Relaxed structures: amorphous Mo58N24Si12B6

A learned potential made each cell by melting and quenching, and DFT then relaxed it at 0 K.

A cell of the glass, with its volume free (6 B, 58 Mo, 24 N and 12 Si atoms), relaxed in r2SCAN:
100
Lattice="10.9176 0 0 0 10.9176 0 0 0 10.9176" pbc="T T T"
N 3.509 0.317 0
N 1.496 8.113 0.042
N 8.689 8.959 0.075
Mo 10.881 2.31 0.417
N 1.698 5.583 0.448
B 0.387 0.063 0.714
Mo 5.392 1.027 0.685
N 4.242 8.62 0.679
Mo 6.729 9.057 0.656
N 4.342 2.743 0.946
Mo 2.347 9.7 0.872
Mo 7.842 2.419 1.038
Mo 9.39 4.532 1.087
Mo 2.882 7.092 1.103
Mo 2.496 1.558 1.241
Mo 2.948 4.204 1.237
Si 6.908 5.224 1.162
N 6.84 7.049 1.28
Mo 8.996 10.873 1.289
Mo 8.849 7.763 1.902
N 5.765 10.348 1.954
Mo 0.513 6.021 2.071
N 6.437 1.989 2.333
B 9.675 2.556 2.398
Mo 5.396 3.755 2.456
N 9.292 5.888 2.589
N 10.802 8.025 2.733
Mo 4.51 8.815 2.686
Mo 0.757 3.556 2.801
Mo 0.414 0.857 2.957
Mo 5.907 6.888 3.262
Mo 7.206 9.689 3.31
Si 2.773 10.682 3.349
Mo 4.991 0.964 3.393
Mo 1.782 8.261 3.423
Si 3.043 2.663 3.545
Mo 3.017 5.326 3.51
Mo 10.008 9.762 3.497
Mo 8.18 1.408 3.607
N 7.722 7.751 3.708
B 10.111 2.378 4.134
Mo 9.6 4.567 4.133
Mo 9.778 7.146 4.396
N 6.511 0.168 4.548
N 4.667 5.847 4.535
Si 0.923 5.717 4.738
Mo 4.698 3.678 5.236
Si 7.181 4.008 5.212
Mo 3.512 7.455 5.307
Mo 4.74 9.966 5.302
Mo 1.104 3.174 5.419
Mo 1.642 10.092 5.519
Mo 10.308 0.66 5.638
B 10.335 9.266 5.623
Mo 3.298 1.343 5.696
Mo 7.349 7.825 5.681
Mo 6.501 1.483 5.93
N 1.269 1.235 6.234
Mo 9.129 2.934 6.224
Mo 0.874 7.757 6.238
Mo 5.72 5.913 6.269
N 5.369 8.124 6.284
N 2.881 3.641 6.408
Si 8.467 9.877 6.363
N 4.821 2.108 6.626
B 9.506 8 6.609
Mo 8.479 5.837 6.854
Mo 2.211 5.435 7.034
N 2.609 7.443 7.152
Si 10.706 4.482 7.326
Mo 6.161 9.773 7.539
Si 3.415 10.192 7.619
Mo 8.357 0.944 7.739
Mo 10.705 9.799 7.866
Mo 0.42 1.917 7.974
Mo 4.078 3.349 8.047
Mo 6.847 3.516 8.04
Mo 4.408 7.681 8.061
Mo 10.493 6.82 8.401
N 2.512 1.972 8.627
Si 5.441 5.53 8.678
N 8.443 6.692 8.783
N 1.41 6.233 8.897
Mo 8.428 8.646 8.93
Mo 1.929 8.383 9
Si 6.337 0.757 9.249
Si 9.25 3.029 9.224
N 5.502 2.328 9.272
B 6.213 8.541 9.382
Mo 1.764 0.31 9.623
Mo 9.901 0.549 9.748
Mo 7.938 5.068 9.744
Mo 3.022 5.473 9.742
Si 2.066 3.051 9.922
Mo 4.459 9.788 9.912
Mo 0.239 4.759 10.047
Mo 5.391 3.916 10.581
Mo 5.264 6.967 10.727
Mo 10.671 9.034 10.708
N 7.427 0.773 10.779

A cell of the glass, with its volume free (6 B, 58 Mo, 24 N and 12 Si atoms), relaxed in r2SCAN:
100
Lattice="10.9029 0 0 0 10.9029 0 0 0 10.9029" pbc="T T T"
Si 7.567 1.315 0.11
N 10.085 7.122 0.076
Mo 8.934 5.31 0.193
Mo 6.193 9.887 0.349
Mo 2.052 0.661 0.418
Mo 5.003 1.269 0.416
Mo 3.419 6.393 0.617
N 5.191 5.222 0.721
B 5.196 7.912 0.991
Mo 3.277 9.211 0.99
N 0.336 10.657 1.018
Si 1.58 4.5 1.243
Mo 8.951 3.028 1.446
Mo 4.019 3.607 1.432
N 3.362 1.591 1.627
Mo 0.386 7.066 1.708
N 2.317 7.502 1.833
Mo 7.356 7.594 1.762
N 7.722 9.598 1.764
Mo 9.714 9.578 1.833
Si 6.557 3.014 2.308
Si 5.359 5.954 2.366
Mo 7.341 0.646 2.648
Si 8.501 5.515 2.634
Mo 10.673 0.996 2.756
Mo 10.862 4.764 2.987
N 3.414 9.679 2.982
N 0.059 8.626 3.08
N 10.117 2.865 3.211
Mo 2.78 5.693 3.167
Mo 2.37 0.452 3.261
Mo 4.682 1.49 3.254
Mo 5.074 8.516 3.263
N 5.773 10.427 3.438
Mo 2.032 8.457 3.639
Mo 7.555 9.186 3.92
Mo 5.145 4.098 4.087
Mo 9.691 7.357 4.054
Mo 8.437 3.504 4.192
N 1.545 4.268 4.175
Si 2.871 3.115 4.289
Mo 6.933 6.271 4.353
N 0.907 0.963 4.578
Mo 0.053 9.901 4.73
Si 8.697 0.381 4.8
Si 6.595 2.097 4.837
N 2.269 6.846 4.829
Mo 4.244 6.858 5.178
Mo 5.658 10.735 5.425
B 6.241 8.25 5.468
Mo 10.39 2.06 5.557
Mo 0.742 5.594 5.592
B 8.031 7.809 5.554
N 5.528 5.467 5.698
N 10.115 4.081 5.835
N 2.709 2.604 5.954
Mo 8.947 5.635 6.101
Mo 1.844 8.147 6.327
Mo 1.98 0.684 6.423
Mo 4.66 2.092 6.496
Mo 6.667 4.059 6.467
Mo 9.921 8.193 6.818
Mo 7.617 9.612 6.805
N 0.602 9.697 6.824
Mo 4.503 8.858 6.881
Mo 7.791 1.299 6.953
B 3.949 0.117 7.122
Si 2.496 3.684 7.304
Mo 6.44 6.76 7.303
N 9.721 1.951 7.48
N 8.499 6.637 7.734
B 0.535 6.665 7.667
Mo 0.051 4.291 7.805
Mo 10.248 10.887 7.812
Mo 2.801 6.149 7.922
N 2.89 8.31 8.119
Mo 4.842 4.304 8.465
Si 6.388 2.353 8.625
N 4.837 6.305 8.647
N 10.747 7.647 8.648
Mo 5.604 10.883 8.554
Mo 0.864 1.893 8.724
Mo 7.917 4.877 8.671
Mo 2.233 10.144 8.658
Mo 3.549 1.655 8.964
Si 6.62 8.718 8.981
Mo 8.877 2.666 9.195
Mo 8.749 7.55 9.462
Mo 4.261 8.269 9.601
Mo 8.51 10.302 9.569
Mo 0.531 6.115 9.845
N 2.512 6.061 9.845
Mo 2.375 3.958 9.874
N 4.299 3.181 10.246
B 3.907 10.561 10.171
Mo 6.117 6.487 10.304
Mo 10.879 9.087 10.344
Si 10.81 3.658 10.462
Mo 6.457 3.649 10.717
Mo 10.203 0.991 10.752

A cell of the glass, with its volume free (6 B, 58 Mo, 24 N and 12 Si atoms), relaxed in r2SCAN:
100
Lattice="10.8379 0 0 0 10.8379 0 0 0 10.8379" pbc="T T T"
N 3.781 2.706 0.143
Mo 10.805 3.024 0.066
Si 5.985 9.609 0.262
Mo 1.766 8.326 0.631
Mo 6.881 4.535 0.736
N 8.502 5.848 0.677
Mo 6.998 1.488 0.779
Si 2.922 10.488 1.063
Mo 2.088 2.127 1.182
N 1.579 4.236 1.161
Mo 10.73 5.549 1.207
Mo 2.72 5.882 1.499
N 4.675 4.732 1.616
Mo 8.458 9.757 1.56
Mo 0.417 10.782 1.674
B 6.674 8.416 1.931
N 6.832 3.003 2.005
N 10.068 3.769 2.048
Si 10.457 8.204 2.09
Mo 4.266 8.483 2.133
Mo 4.837 2.491 2.247
Mo 9.51 1.762 2.376
Mo 5.651 6.408 2.431
N 7.798 0.619 2.452
Mo 8.345 6.877 2.455
N 2.433 7.639 2.517
Mo 5.909 10.578 2.631
N 2.772 2.655 3.095
Mo 1.093 3.916 3.132
N 7.376 5.188 3.195
Mo 3.378 0.48 3.273
Mo 3.884 4.701 3.579
Mo 1.585 9.215 3.603
Mo 9.218 4.478 3.8
Mo 6.585 3.381 4.033
Mo 9.951 10.065 4.025
Mo 1.655 6.449 4.092
Mo 1.079 1.338 4.216
B 5.41 1.295 4.204
N 8.632 2.607 4.197
Mo 7.321 8.728 4.194
Mo 7.597 0.924 4.543
Si 4.387 7.048 4.658
Mo 9.964 7.254 4.659
Mo 3.65 2.56 5.027
Mo 7.005 6.024 5.039
Mo 4.485 9.616 5.115
N 10.242 0.737 5.236
Si 0.303 4.762 5.401
N 8.925 8.953 5.387
B 2.372 10.53 5.359
Si 5.103 4.518 5.772
Mo 9.794 2.62 5.942
B 6.092 7.872 5.859
Mo 2.426 8.219 6.088
Mo 2.659 5.236 6.274
Mo 6.998 9.995 6.41
Mo 5.451 1.716 6.501
Mo 1.583 2.565 6.599
Mo 9.125 5.618 6.623
Mo 0.567 10.824 6.708
Si 0.525 6.772 6.872
N 5.16 10.485 6.876
Si 7.952 1.389 7.117
Mo 7.153 3.943 7.193
Mo 4.822 6.71 7.237
Mo 9.532 8.534 7.306
Mo 3.3 10.729 7.609
Mo 4.311 3.732 7.935
N 9.204 3.812 7.948
Mo 7.388 7.038 7.888
N 1.679 1.158 8.049
Mo 0.35 4.518 8.09
B 3.471 8.196 8.135
N 7.592 9.055 8.054
N 2.431 4.532 8.275
N 4.242 1.715 8.367
Mo 1.227 8.807 8.423
Mo 10.211 1.8 8.556
Mo 5.559 9.18 8.672
B 10.225 10.311 8.746
Mo 2.245 6.382 9.05
Si 6.084 5.148 9.134
Mo 7.913 10.637 9.235
Mo 2.419 2.593 9.263
Mo 7.853 2.707 9.347
N 8.943 7.366 9.315
Mo 8.722 5.245 9.547
N 6.499 1.227 9.707
Si 3.384 9.465 9.846
Mo 1.267 0.208 9.882
N 0.812 7.507 9.871
N 10.673 4.886 10.076
Mo 4.513 0.908 10.217
Mo 4.774 7.293 10.308
Mo 10.022 8.722 10.303
N 3.45 5.671 10.422
Si 4.466 4.285 10.647
Mo 7.435 7.458 10.734
Si 9.615 0.725 10.767

A cell of the glass, with its volume free (6 B, 58 Mo, 24 N and 12 Si atoms), relaxed in r2SCAN:
100
Lattice="10.8956 0 0 0 10.8956 0 0 0 10.8956" pbc="T T T"
Si 0.751 6.358 0.234
N 7.154 3.164 0.303
Mo 1.814 2.651 0.442
N 4.122 3.223 0.419
Mo 3.117 7.966 0.47
Si 4.511 1.524 0.723
N 4.284 9.593 0.73
Si 5.259 6.334 0.823
Si 7.501 9.095 0.816
Mo 9.573 10.359 1.052
Mo 9.532 7.23 1.237
Mo 10.31 4.043 1.385
N 2.293 4.374 1.646
Si 9.079 1.875 1.703
Mo 7.398 4.598 1.654
B 7.22 7.088 1.723
Mo 0.889 9.114 1.866
Mo 4.315 4.45 2.154
Mo 5.493 8.697 2.181
Mo 0.61 1.209 2.314
N 9.219 5.416 2.346
Mo 3.392 10.488 2.327
Mo 1.86 6.292 2.432
B 4.008 6.818 2.476
N 6.033 3.454 2.593
Mo 7.54 0.219 2.852
Mo 5.293 1.667 3.127
B 8.285 6.29 3.065
Mo 8.338 8.515 3.303
N 5.362 10.479 3.311
Si 2.803 1.69 3.398
Mo 1.475 3.704 3.396
Mo 6.046 6.468 3.515
Mo 10.247 5.159 4.135
Mo 0.156 8.144 4.134
Mo 3.313 8.149 4.14
Si 1.616 10.218 4.097
Mo 9.977 10.788 4.102
N 7.285 1.839 4.217
Mo 9.256 2.563 4.169
Mo 6.434 3.879 4.482
Mo 3.775 5.357 4.564
N 8.091 10.115 4.596
Si 1.525 6.298 4.841
Mo 6.184 9.175 4.756
Mo 3.849 10.847 5.093
N 8.41 4.319 5.192
N 9.359 7.876 5.203
Mo 8.016 6.281 5.396
Mo 1.224 1.511 5.506
Mo 3.833 2.744 5.479
Mo 6.237 1.37 5.798
Si 5.478 6.906 5.855
N 10.447 2.77 6.04
Mo 1.234 4.085 6.034
N 10.665 0.212 6.317
N 5.596 10.48 6.294
N 5.596 3.186 6.444
N 3.218 4.494 6.368
Mo 1.849 8.65 6.429
N 2.909 1.042 6.517
Mo 10.644 6.737 6.534
Mo 9.749 9.366 6.512
Mo 3.177 6.542 6.835
Mo 4.649 8.897 7.02
Mo 9.374 4.31 7.1
N 7.727 1.349 7.195
N 8.761 6.357 7.334
Mo 9.607 1.549 7.42
N 8.095 9.198 7.51
Mo 6.99 7.558 7.8
Mo 3.997 3.865 8.13
B 0.061 8.41 8.08
Mo 6.591 2.694 8.175
Mo 6.926 10.661 8.214
Mo 0.774 10.741 8.297
Mo 2.762 1.61 8.382
Si 6.931 5.181 8.367
N 10.046 3.068 8.725
N 3.257 5.712 8.707
Si 2.887 8.927 8.824
Mo 1.502 6.749 8.852
N 2.264 3.455 9.106
Mo 9.727 6.457 9.122
Mo 4.811 6.857 9.227
Si 4.945 0.842 9.304
Mo 8.668 8.931 9.502
Mo 0.453 4.306 9.636
B 8.612 0.256 9.762
N 1.374 1.144 9.826
B 10.157 10.493 9.808
Mo 8.523 3.877 9.906
Mo 5.454 9.251 10.045
Mo 10.316 1.731 10.349
Mo 5.684 4.143 10.287
Mo 0.509 8.776 10.283
Mo 7.386 6.577 10.439
Mo 3.054 4.924 10.595
Mo 2.804 10.725 10.562
Mo 7.095 1.244 10.868

A cell of the glass, with its volume free (6 B, 58 Mo, 24 N and 12 Si atoms), relaxed in r2SCAN:
100
Lattice="10.8449 0 0 0 10.8449 0 0 0 10.8449" pbc="T T T"
Mo 4.333 4.917 0.076
Mo 8.387 7.377 0.06
N 9.732 2.528 0.361
Mo 10.623 0.65 0.56
Mo 2.019 7.321 0.608
Si 1.691 2.454 0.727
N 2.9 3.761 1
Mo 2.6 0.257 1.056
N 6.956 8.47 1.126
Mo 8.022 1.788 1.389
N 3.346 8.582 1.483
N 6.638 0.243 1.579
Mo 6.77 5.288 1.62
Mo 5.133 9.481 1.613
N 6.363 3.005 1.691
Mo 10.597 6.342 1.838
N 9.531 8.091 1.818
Mo 8.376 10.008 1.782
Mo 10.557 3.568 1.95
N 8.955 5.031 1.851
Mo 4.339 2.627 2.007
N 4.881 4.89 2.005
B 6.623 7.443 2.067
Mo 4.348 6.841 2.183
N 4.254 0.719 2.39
Mo 2.135 5.014 2.402
N 10.192 0.032 2.464
Mo 0.539 9.136 2.582
N 2.016 10.549 3.016
N 9.097 2.685 3.053
B 1.647 7.109 3.181
Mo 0.802 1.294 3.32
N 1.218 3.272 3.288
Mo 5.955 0.431 3.523
Mo 7.03 2.97 3.616
Mo 3.137 8.857 3.588
Mo 8.854 4.996 3.833
Mo 8.77 0.925 3.942
Mo 9.11 7.819 3.883
Mo 4.826 4.602 3.955
Mo 6.089 7.302 4.224
N 10.597 9.051 4.415
Mo 3.366 0.686 4.48
Mo 0.434 5.538 4.545
Si 7.434 9.544 4.589
Mo 3.137 6.388 4.765
N 10.572 0.785 4.931
Mo 2.432 3.421 4.852
N 7.848 6.527 4.87
N 6.957 1.45 5
N 4.339 7.931 5.159
N 8.238 3.747 5.329
Mo 1.025 8.011 5.508
Mo 5.08 9.665 5.695
Mo 5.257 2.325 5.779
Mo 6.765 5.07 5.817
B 2.543 9.916 5.836
N 0.855 4.107 5.887
Mo 9.648 9.952 5.897
Mo 1.096 1 6.283
B 3.118 1.992 6.356
Si 4.282 4.724 6.406
Mo 9.794 4.028 6.499
Mo 8.186 1.837 6.594
Si 10.11 6.68 6.562
Mo 7.645 7.838 6.597
Mo 3.323 8.105 7.129
N 10.279 2.164 7.212
Mo 1.916 5.15 7.192
Mo 3.659 0.253 7.491
Si 7.711 10.316 7.567
Mo 1.248 9.766 7.827
Si 6.304 3.738 7.917
Mo 5.544 6.233 8.009
Mo 5.984 1.241 8.152
Mo 3.738 3.221 8.315
Mo 8.732 5.671 8.315
Mo 10.104 0.512 8.424
Mo 9.435 8.42 8.437
Mo 5.643 9.069 8.36
N 1.615 3.526 8.472
Mo 1.064 7.238 8.519
B 7.269 7.399 8.892
Mo 10.44 3.12 9.111
Si 3.359 6.598 9.245
Mo 1.839 1.523 9.253
Si 8.106 1.913 9.4
Si 6.784 5.377 9.902
Mo 3.119 9.272 9.92
B 1.108 10.454 10.032
Si 4.158 1.329 10.053
Si 10.533 6.028 10.133
Si 8.744 10.182 10.129
Mo 1.788 4.572 10.198
N 5.11 9.427 10.294
Mo 6.492 0.165 10.412
Mo 6.094 3.024 10.506
Mo 5.587 7.449 10.627
Mo 8.738 4.262 10.786
Mo 10.802 8.732 10.774

A cell of the glass, with its volume free (6 B, 58 Mo, 24 N and 12 Si atoms), relaxed in r2SCAN:
100
Lattice="10.8152 0 0 0 10.8152 0 0 0 10.8152" pbc="T T T"
Mo 7.28 4.577 0.023
N 2.396 7.803 0.088
N 8.502 2.665 0.45
Mo 9.17 9.647 0.468
Si 1.431 1.933 0.797
Mo 3.479 9.387 0.841
Mo 6.327 10.319 0.861
Si 5.535 7.942 1.225
N 5.089 2.287 1.375
Mo 0.812 4.487 1.427
Mo 3.562 3.622 1.544
N 0.049 8.927 1.457
Mo 9.879 1.659 1.584
N 10.266 6.097 1.651
Mo 1.183 7.112 1.689
Mo 7.079 2.246 1.78
N 2.663 5.546 1.793
Mo 5.294 5.588 1.91
N 6.997 4.531 1.981
Mo 1.164 10.568 2.108
Mo 8.362 6.126 2.171
N 4.706 10.344 2.189
Mo 3.547 1.183 2.308
Si 8.234 10.802 2.518
N 2.435 8.828 2.574
N 10.355 3.292 2.788
Mo 7.444 8.375 2.817
Mo 10.02 8.572 3.24
B 10.135 0.146 3.43
Mo 1.303 2.465 3.37
Mo 4.332 8.482 3.399
Mo 5.903 0.161 3.717
N 2.082 0.571 3.728
N 3.347 2.924 3.712
Mo 2.517 5.759 3.833
N 6.847 2.213 3.887
Mo 7.245 4.303 3.923
Mo 8.946 2.138 4.089
Mo 10.286 4.776 4.2
Si 5.765 6.514 4.237
Mo 1.876 8.036 4.336
N 10.312 6.938 4.573
Mo 8.349 6.829 4.813
N 4.322 10.019 4.805
Mo 4.641 4.118 4.856
Mo 3.637 1.244 5.022
Mo 8.645 10.287 5.069
Mo 0.591 0.534 5.273
Mo 6.044 8.873 5.384
N 6.816 0.024 5.578
Mo 2.06 3.64 5.617
Mo 6.388 2.158 5.815
Si 10.579 2.778 5.768
N 3.269 5.259 5.768
Si 0.831 6.105 5.873
Si 8.596 4.567 6.082
Mo 3.976 7.17 6.091
Mo 10.483 8.363 6.091
N 2.256 0.385 6.546
N 10.21 10.343 6.549
Mo 6.384 5.75 6.708
Si 7.982 8.357 6.67
N 4.851 1.012 6.752
N 5.473 3.903 6.754
B 2.062 8.081 6.785
Mo 3.866 9.853 6.904
Mo 3.948 2.667 7.345
Mo 9.481 1.248 7.429
Mo 10.624 4.397 7.563
Mo 6.451 10.797 7.636
N 7.564 1.777 7.71
Mo 1.167 9.93 7.722
Mo 1.379 1.963 7.756
Mo 2.612 5.353 7.799
Mo 8.824 6.599 7.985
B 4.519 6.416 8.213
Mo 6.075 8.126 8.225
Mo 0.538 7.15 8.329
Mo 7.931 3.747 8.355
Mo 9.17 9.496 8.509
N 3.247 1.664 8.877
Mo 5.137 4.332 8.946
Mo 3.176 8.099 8.93
B 7.029 5.863 8.954
Si 4.838 10.04 9.513
B 7.196 9.82 9.637
Si 10.584 0.52 9.733
N 6.512 2.993 9.702
Si 0.94 5.022 9.691
Mo 7.876 1.215 9.79
B 9.721 7.789 9.798
Mo 10.106 3.012 9.906
Mo 2.57 3.276 9.906
Mo 2.372 0.268 9.96
Si 5.459 6.46 10.203
Mo 4.952 1.756 10.251
Mo 0.803 8.992 10.325
Mo 9.629 5.726 10.506
Mo 7.576 7.691 10.505
Mo 3.189 5.872 10.623
